Relaxed surfaces of ThRuInH2 (P63/mmc)

Miller indices refer to the conventional cell with roughly a = 4.6 Å, c = 8.2 Å. A slab's termination, or an adsorbate's site, needn't be the most stable one. Unless it was free, the lattice is the bulk crystal's, which may come from another functional.

A (10-12) slab (16 H, 8 In, 8 Ru and 8 Th atoms), relaxed in PBEsol with the first 18 atoms held:
40
Lattice="4.5735 0 0 0 11.2838 0 0 0 27.4229" pbc="T T F"
H 0 1.221 11.571
In 2.287 3.365 11.831
Ru 0 9.007 11.831
Th 2.287 0.081 12.301
Th 0 5.723 12.301
Ru 0 2.438 12.771
In 2.287 8.08 12.771
H 0 10.225 13.031
H 2.287 5.009 13.451
H 0 3.656 13.972
H 2.287 9.724 14.392
In 0 0.585 14.652
Ru 2.287 6.226 14.652
Th 2.287 2.942 15.122
Th 0 8.584 15.122
In 0 5.3 15.592
Ru 2.287 10.942 15.592
H 2.287 7.444 15.852
H 2.287 4.072 8.707
In 0 6.056 8.775
H 2.287 10.455 8.885
H 2.287 2.32 9.432
In 0 10.606 9.605
Ru 2.287 0.666 9.692
Th 0 2.695 9.758
Th 2.287 8.266 9.773
Ru 2.287 5.261 9.908
H 0 7.696 10.698
H 2.287 6.347 11.266
H 0 2.317 16.157
H 2.287 0.969 16.725
Ru 0 3.404 17.515
Th 0 0.399 17.65
Th 2.287 5.969 17.665
Ru 0 7.999 17.731
In 2.287 9.342 17.817
H 0 6.345 17.991
H 0 9.493 18.538
In 2.287 2.609 18.648
H 0 4.593 18.716

A (10-12) slab (16 H, 8 In, 8 Ru and 8 Th atoms), relaxed in PBEsol with the first 18 atoms held:
40
Lattice="4.5735 0 0 0 11.2838 0 0 0 26.3824" pbc="T T F"
H 0 6.943 11.051
Ru 0 3.446 11.311
In 2.287 9.088 11.311
Th 0 0.162 11.781
Th 2.287 5.803 11.781
In 2.287 2.519 12.251
Ru 0 8.161 12.251
H 0 4.664 12.511
H 2.287 10.731 12.931
H 0 9.379 13.451
H 2.287 4.163 13.871
Ru 2.287 0.665 14.131
In 0 6.307 14.131
Th 0 3.023 14.602
Th 2.287 8.665 14.602
Ru 2.287 5.38 15.072
In 0 11.022 15.072
H 2.287 1.883 15.332
H 0 2.495 8.092
In 0 0.366 8.252
H 2.287 9.682 8.274
H 2.287 7.841 8.471
In 0 5.017 9.056
Th 2.287 2.63 9.166
Ru 2.287 6.335 9.208
Th 0 8.372 9.242
Ru 2.287 10.958 9.377
H 0 2.12 10.205
H 2.287 0.778 10.719
H 0 8.048 15.663
H 2.287 6.706 16.177
Ru 0 9.152 17.006
Th 2.287 0.455 17.141
Ru 0 2.491 17.174
Th 0 6.197 17.216
In 2.287 3.809 17.326
H 0 0.985 17.912
In 2.287 8.461 18.131
H 0 10.428 18.109
H 2.287 6.331 18.29

A (11-24) slab (28 H, 14 In, 14 Ru and 14 Th atoms), relaxed in PBEsol with the first 30 atoms held:
70
Lattice="7.9215 0 0 0 12.1754 0 0 0 27.2446" pbc="T T F"
H 6.601 0.736 11.888
H 1.32 6.824 11.888
Th 3.961 0.934 12.113
In 2.641 3.978 12.113
Ru 5.281 3.978 12.113
Th 3.961 7.022 12.113
Ru 2.641 10.065 12.113
In 5.281 10.065 12.113
H 1.32 1.131 12.338
H 6.601 7.219 12.338
H 5.281 5.106 13.398
H 2.641 11.194 13.398
Ru 1.32 2.26 13.622
In 6.601 2.26 13.622
Th 0 5.304 13.622
In 1.32 8.347 13.622
Ru 6.601 8.347 13.622
Th 0 11.391 13.622
H 2.641 5.501 13.847
H 5.281 11.589 13.847
H 1.32 3.388 14.907
H 6.601 9.476 14.907
In 2.641 0.542 15.132
Ru 5.281 0.542 15.132
Th 3.961 3.586 15.132
Ru 2.641 6.629 15.132
In 5.281 6.629 15.132
Th 3.961 9.673 15.132
H 6.601 3.783 15.356
H 1.32 9.871 15.356
H 3.225 0.066 8.106
H 4.696 6.153 8.106
In 5.615 1.505 8.922
In 2.307 7.593 8.922
Ru 3.047 1.138 9.406
H 1.341 4.4 9.386
Th 3.842 4.412 9.403
Ru 4.875 7.226 9.406
Th 4.079 10.5 9.403
H 6.58 10.488 9.386
In 6.704 5.543 10.308
In 1.217 11.63 10.308
H 2.646 2.428 10.491
H 5.275 8.516 10.491
Ru 1.378 5.647 10.559
Ru 6.543 11.734 10.559
Th 0.191 2.566 10.788
Th 7.73 8.654 10.788
H 5.236 2.835 10.863
H 2.686 8.923 10.863
H 5.236 1.685 16.381
H 2.686 7.772 16.381
Th 0.191 1.953 16.457
Th 7.73 8.041 16.457
Ru 6.543 4.961 16.685
Ru 1.378 11.048 16.685
H 2.646 2.091 16.753
H 5.275 8.179 16.753
In 1.217 5.065 16.936
In 6.704 11.152 16.936
Th 3.842 0.107 17.842
Ru 3.047 3.382 17.838
Th 4.079 6.195 17.842
Ru 4.875 9.469 17.838
H 1.341 0.12 17.859
H 6.58 6.207 17.859
In 5.615 3.014 18.322
In 2.307 9.102 18.322
H 3.225 4.454 19.138
H 4.696 10.542 19.138

A (0001) slab (8 H, 4 In, 4 Ru and 4 Th atoms), relaxed in PBEsol with the first 8 atoms held:
20
Lattice="4.5735 0 0 -2.2867 3.9608 0 0 0 31.3924" pbc="T T F"
H 0 2.641 12.127
In 2.287 1.32 13.837
Ru 0 2.641 13.837
H 0 2.641 15.547
Th 0 0 15.846
H 2.287 1.32 16.145
Ru 2.287 1.32 17.855
In 0 2.641 17.855
H 2.287 1.32 7.838
Th 0 0 8.261
Ru 2.287 1.32 9.571
In 0 2.641 9.97
H 2.287 1.32 11.318
Th 0 0 12.012
H 2.287 1.32 19.548
H 0 2.641 19.983
Th 0 0 20.055
Ru 0 2.641 21.698
In 2.287 1.32 22.31
H 0 2.641 23.367

A (10-13) slab (20 H, 10 In, 10 Ru and 10 Th atoms), relaxed in PBEsol with the first 20 atoms held:
50
Lattice="4.5735 0 0 2.2867 14.3444 0 0 0 27.7607" pbc="T T F"
H 4.573 0.231 11.878
H 4.573 6.856 12.248
In 4.573 10.002 12.185
Th 4.573 13.314 12.37
H 2.287 5.428 12.492
In 2.287 2.283 12.555
H 2.287 12.053 12.862
Ru 4.573 1.189 13.294
Th 4.573 4.502 13.479
Ru 4.573 7.814 13.664
H 4.573 11.295 14.097
In 2.287 6.721 14.404
H 2.287 3.576 14.466
Th 2.287 10.033 14.589
H 4.573 2.147 14.711
In 2.287 13.346 14.773
H 4.573 8.772 15.08
Ru 4.573 12.252 15.513
Th 2.287 1.221 15.698
Ru 2.287 4.533 15.883
H 4.574 13.122 8.811
Th 4.573 10.911 9.409
In 2.287 13.179 9.567
H 2.286 3.504 9.699
H 2.287 1.727 9.753
Ru 2.287 0.063 9.916
H 2.287 9.926 9.941
In 4.573 5.525 10.127
H 4.574 8.568 10.275
Th 4.574 2.049 10.39
Ru 2.286 4.551 11.029
Ru 2.287 11.038 11.254
Th 2.287 7.756 11.452
H 2.286 7.948 16.421
In 4.574 3.411 16.58
H 4.574 0.321 16.677
Th 4.573 6.691 16.77
H 4.573 13.268 16.898
In 4.573 10.107 17.128
H 2.286 5.632 17.171
Ru 2.286 9.131 17.676
Th 2.285 12.388 17.662
Ru 4.57 1.257 18.129
Th 2.288 3.856 18.733
H 2.286 10.33 18.893
In 2.283 0.284 19.037
Ru 4.572 5.885 19.121
H 4.567 2.376 19.409
In 2.285 7.264 19.521
H 4.576 4.315 19.716

A (11-23) slab (24 H, 12 In, 12 Ru and 12 Th atoms), relaxed in PBEsol with the first 23 atoms held:
60
Lattice="7.9215 0 0 3.9608 10.5658 0 0 0 25.8144" pbc="T T F"
Ru 1.32 3.099 11.048
In 6.601 3.099 11.048
H 6.601 10.425 11.288
Th 7.922 0.086 11.483
H 5.281 0.314 11.677
In 5.281 7.639 11.917
Ru 10.562 7.639 11.917
H 9.242 4.399 12.158
Th 3.961 4.627 12.352
H 6.601 4.854 12.546
In 2.641 1.614 12.787
Ru 5.281 1.614 12.787
H 10.562 8.94 13.028
Th 7.922 9.167 13.222
H 5.281 9.395 13.416
Ru 6.601 6.155 13.657
In 9.242 6.155 13.657
H 5.281 2.915 13.897
Th 7.922 3.142 14.091
H 2.641 3.37 14.285
Ru 1.32 0.129 14.526
In 6.601 0.129 14.526
H 6.601 7.455 14.767
In 5.877 10.124 7.778
H 2.288 1.63 8.037
H 5.844 0.465 8.283
H 5.4 3.022 8.276
Th 7.99 2.27 8.445
Ru 11.302 10.461 8.822
In 2.402 4.525 8.962
H 9.618 6.528 8.967
Th 3.936 7.399 9.219
H 6.432 7.66 9.232
Ru 4.998 4.302 9.374
Th 3.984 1.7 9.815
In 9.147 9.058 9.94
Ru 6.489 9.136 10.108
H 1.502 1.64 10.193
H 5.064 5.667 10.447
Th 7.927 6.107 10.728
H 2.602 6.244 10.915
Th 3.987 7.43 14.78
H 8.963 8.157 15.21
H 1.374 1.584 15.433
Ru 2.542 4.615 15.49
Th 3.795 1.567 15.697
In 5.261 4.561 15.671
Ru 8.964 9.535 16.271
H 2.545 6.046 16.449
Th 8.006 6.244 16.425
Ru 3.878 9.286 16.631
In 6.446 9.243 16.665
Ru 7.576 3.602 16.893
H 5.128 0.338 17.324
Th 7.899 1.141 17.305
H 2.286 1.524 17.616
H 6.234 3.406 17.847
In 2.122 3.743 17.949
H 4.233 8.478 18.057
In 10.024 7.994 18.22
